Relaxed structures: Im-3m Na(110) on Pm-3m TmIn3(100)

10 cells of Na(110) on 6 of TmIn3(100), with [1-1-2] along [012]; the film is strained by +3.3% and −2.6% in the plane and +0.6% along its normal. The learned potential PET-MAD placed the film on the substrate, for up to three pairs of terminations. DFT then relaxed up to 6 Å on each side of the interface, with the rest of the substrate held and the rest of the film rigid, and the same atoms of each slab alone.

The interface (In54Na40Tm18), relaxed in r2SCAN+rVV10:
112
Lattice="4.5543 9.1086 0 -9.1086 9.1086 0 0 0 38.4" pbc="T T F"
In -2.281 6.831 7.638
In 2.273 6.831 7.638
In -6.835 11.386 7.638
In -2.281 11.386 7.638
In 2.273 11.386 7.638
In -2.281 15.94 7.638
Tm -0.005 4.555 7.78
Tm -4.559 9.109 7.78
Tm -0.005 9.109 7.78
Tm 4.549 9.109 7.78
Tm -4.559 13.663 7.78
Tm -0.005 13.663 7.78
In -0.005 2.279 10.016
In -2.283 4.554 10.018
In 2.272 4.554 10.018
In -4.559 6.833 10.016
In -0.005 6.833 10.016
In -6.837 9.108 10.018
In -2.283 9.108 10.018
In 2.272 9.108 10.018
In -4.559 11.388 10.016
In -0.005 11.388 10.016
In -2.283 13.662 10.018
In -4.559 15.942 10.016
Tm 0 0 12.354
In -2.277 2.277 12.354
Tm -4.554 4.554 12.354
Tm 0 4.554 12.354
In -6.831 6.831 12.354
In -2.277 6.831 12.354
In 2.277 6.831 12.354
Tm -4.554 9.109 12.354
Tm 0 9.109 12.354
In -6.831 11.386 12.354
In -2.277 11.386 12.354
Tm -4.554 13.663 12.354
In 0.005 2.275 14.611
In -2.279 4.552 14.599
In -4.558 6.832 14.612
In 0.001 6.831 14.604
In -6.827 9.109 14.602
In -2.279 9.116 14.599
In 2.278 9.104 14.599
In -4.549 11.395 14.621
In -0.005 11.389 14.617
In -6.824 13.663 14.608
In -2.279 13.665 14.613
In -4.55 15.934 14.615
Tm -4.552 4.55 16.83
Tm 0.004 4.551 16.804
Tm -9.102 9.109 16.809
Tm -4.548 9.122 16.809
Tm -0.006 9.115 16.807
Tm -4.554 13.657 16.855
In -6.831 6.831 17.008
In -2.281 6.831 16.957
In 2.286 6.826 16.989
In -6.827 11.39 17.016
In -2.272 11.409 17.035
In 2.279 11.377 16.988
In -2.264 4.546 19.194
In 0.009 6.822 19.19
In -4.548 6.872 19.231
In -6.837 9.111 19.236
In -2.266 9.116 19.189
In 2.272 9.099 19.214
In -0.007 2.256 19.268
In 2.234 4.546 19.306
In -4.568 11.34 19.336
In 0.043 11.385 19.337
In -2.241 13.704 19.32
In -4.558 15.976 19.266
Na -0.213 4.79 21.607
Na -4.646 13.581 21.614
Na -4.22 4.879 21.672
Na 2.543 7.1 21.743
Na -0.325 8.779 21.655
Na -4.241 8.939 21.679
Na 2.458 11.01 21.735
Na -2.118 11.561 21.73
Na -7.07 11.128 21.753
Na -2.556 16.209 21.779
Na -2.248 6.499 24.571
Na 0.294 0.9 24.72
Na 1.023 4.564 24.84
Na -4.976 11.755 24.792
Na -1.556 13.742 24.798
Na -2.892 2.954 24.913
Na -5.544 8.204 24.935
Na 1.32 8.335 24.915
Na -1.844 10.048 24.93
Na -4.651 15.495 24.891
Na -0.965 3.687 27.781
Na -4.153 5.509 27.781
Na 2.679 5.509 27.781
Na -0.509 7.33 27.781
Na -3.697 9.152 27.781
Na 3.134 9.152 27.781
Na -6.885 10.974 27.781
Na -0.054 10.974 27.781
Na -3.242 12.795 27.781
Na -2.786 16.439 27.781
Na 0.402 0.958 30.755
Na 0.857 4.602 30.755
Na -2.331 6.423 30.755
Na -5.519 8.245 30.755
Na 1.313 8.245 30.755
Na -1.875 10.067 30.755
Na -5.063 11.889 30.755
Na 1.768 11.889 30.755
Na -1.42 13.71 30.755
Na -4.608 15.532 30.755

The strained slab of Im-3m Na(110) alone (Na40), relaxed in r2SCAN+rVV10:
40
Lattice="4.5543 9.1086 0 -9.1086 9.1086 0 0 0 22.4" pbc="T T F"
Na -0.97 3.7 6.764
Na -4.157 5.519 6.768
Na 2.685 5.519 6.765
Na -7.34 7.346 6.766
Na -0.511 7.339 6.757
Na -3.696 9.162 6.768
Na 3.131 9.165 6.756
Na -6.883 10.993 6.763
Na -0.052 10.985 6.76
Na -3.237 12.807 6.76
Na 0.403 0.96 9.693
Na 0.862 4.6 9.7
Na -2.331 6.431 9.696
Na 1.321 8.245 9.693
Na -5.52 8.254 9.701
Na -1.864 10.072 9.698
Na -5.055 11.887 9.698
Na 1.771 11.89 9.702
Na -1.416 13.717 9.702
Na -4.601 15.53 9.699
Na -0.955 3.692 12.67
Na -4.143 5.514 12.67
Na 2.688 5.514 12.67
Na -7.331 7.335 12.67
Na -0.5 7.335 12.67
Na -3.688 9.157 12.67
Na 3.144 9.157 12.67
Na -6.875 10.979 12.67
Na -0.044 10.979 12.67
Na -3.232 12.8 12.67
Na 0.412 0.963 15.644
Na -2.776 2.785 15.644
Na 0.867 4.607 15.644
Na -2.321 6.429 15.644
Na -5.509 8.25 15.644
Na 1.322 8.25 15.644
Na -1.866 10.072 15.644
Na -5.054 11.894 15.644
Na -1.41 13.715 15.644
Na -4.598 15.537 15.644

The interface (In54Na40Tm18), relaxed in r2SCAN+rVV10:
112
Lattice="4.5543 9.1086 0 -9.1086 9.1086 0 0 0 38.4" pbc="T T F"
In 0.006 2.274 7.511
In -2.274 4.551 7.51
In -4.548 6.828 7.511
In 0.006 6.828 7.511
In -6.829 9.106 7.51
In -2.274 9.106 7.51
In 2.28 9.106 7.51
In -4.548 11.382 7.511
In 0.006 11.382 7.511
In -6.828 13.66 7.51
In -2.274 13.66 7.51
In -4.548 15.937 7.511
In -2.277 2.278 9.859
In -6.831 6.832 9.859
In -2.277 6.832 9.859
In 2.277 6.832 9.859
In -6.831 11.387 9.859
In -2.277 11.387 9.859
Tm 0 -0.002 9.999
Tm -4.554 4.553 9.999
Tm 0 4.553 9.999
Tm -4.554 9.107 9.999
Tm 0 9.107 9.999
Tm -4.554 13.661 9.999
In 0 2.277 12.264
In -2.277 4.554 12.264
In 2.277 4.554 12.264
In -4.554 6.831 12.264
In 0 6.831 12.264
In -6.831 9.109 12.264
In -2.277 9.109 12.264
In 2.277 9.109 12.264
In -4.554 11.386 12.264
In 0 11.386 12.264
In -2.277 13.663 12.264
In -4.554 15.94 12.264
Tm -4.558 4.563 14.524
Tm 0.004 4.555 14.53
In -6.832 6.833 14.537
In -2.279 6.832 14.534
In 2.282 6.826 14.53
Tm -4.556 9.11 14.531
Tm 0 9.104 14.526
In -6.827 11.39 14.54
In -2.278 11.397 14.535
In 2.276 11.381 14.534
Tm -4.55 13.67 14.533
Tm -4.55 18.211 14.535
In 0.004 2.272 16.804
In -2.285 4.557 16.78
In 2.283 4.568 16.819
In -4.564 6.835 16.826
In 0.012 6.824 16.815
In -6.824 9.105 16.809
In -2.274 9.119 16.779
In 2.275 9.087 16.793
In -4.556 11.406 16.819
In 0.003 11.396 16.806
In -2.271 13.68 16.822
In -4.552 15.934 16.838
Tm -0.02 4.53 18.939
Tm -4.519 9.133 18.942
Tm -0.016 9.104 18.928
Tm 4.544 9.098 18.938
Tm -4.535 4.564 18.977
Tm -4.543 13.69 18.992
In 2.258 11.36 19.147
In -2.271 6.818 19.167
In -6.818 11.383 19.211
In -2.261 11.42 19.2
In 2.234 6.825 19.396
In -6.801 6.885 19.364
Na -0.331 6.967 21.82
Na 2.447 9.418 21.84
Na -2.214 3.912 21.884
Na 2.007 4.202 21.875
Na -3.98 7.278 21.916
Na -7.086 9.42 21.891
Na -4.173 11.322 21.896
Na -1.964 14.002 21.927
Na -4.702 15.848 21.871
Na -0.715 10.794 21.98
Na 0.244 3.328 24.837
Na -2.315 8.875 24.836
Na -6.11 7.051 24.945
Na -5.013 14.133 24.932
Na -2.913 5.292 25.003
Na 0.986 6.978 24.972
Na 1.264 10.692 25.044
Na -4.677 17.925 24.974
Na -5.581 10.597 25.057
Na -1.88 12.474 25.091
Na -1.473 2.476 27.91
Na -1.017 6.119 27.91
Na -4.205 7.941 27.91
Na 2.626 7.941 27.91
Na -7.393 9.762 27.91
Na -0.562 9.763 27.91
Na -3.75 11.584 27.91
Na -6.938 13.406 27.91
Na -0.107 13.406 27.91
Na -3.295 15.228 27.91
Na 0.349 3.391 30.884
Na -2.839 5.212 30.884
Na -6.027 7.034 30.884
Na 0.805 7.034 30.884
Na -2.383 8.856 30.884
Na -5.572 10.677 30.884
Na 1.26 10.677 30.884
Na -1.928 12.499 30.884
Na -5.116 14.321 30.884
Na -4.661 17.964 30.884
